Relaxed crystal structures

MnSe (Pm-3n), relaxed in r2SCAN:
{"group": "Pm-3n", "cell": {"a": 7.056}, "sites": [["Mn", "8e", 0.25, 0.25, 0.25], ["Se", "2a", 0, 0, 0], ["Se", "6c", 0.25, 0, 0.5]]}

MnSe (P-43n), relaxed in r2SCAN:
{"group": "P-43n", "cell": {"a": 7.086}, "sites": [["Mn", "8e", 0.2073, 0.2073, 0.2073], ["Se", "2a", 0, 0, 0], ["Se", "6d", 0.25, 0, 0.5]]}

MnSe (Pa-3), relaxed in r2SCAN:
{"group": "Pa-3", "cell": {"a": 7.15}, "sites": [["Mn", "8c", 0.349, 0.349, 0.349], ["Se", "8c", 0.1475, 0.1475, 0.1475]]}

MnSe (P6422), relaxed in r2SCAN:
{"group": "P6_422", "cell": {"a": 4.029, "c": 9.539}, "sites": [["Mn", "3c", 0.5, 0, 0], ["Se", "3d", 0.5, 0, 0.5]]}
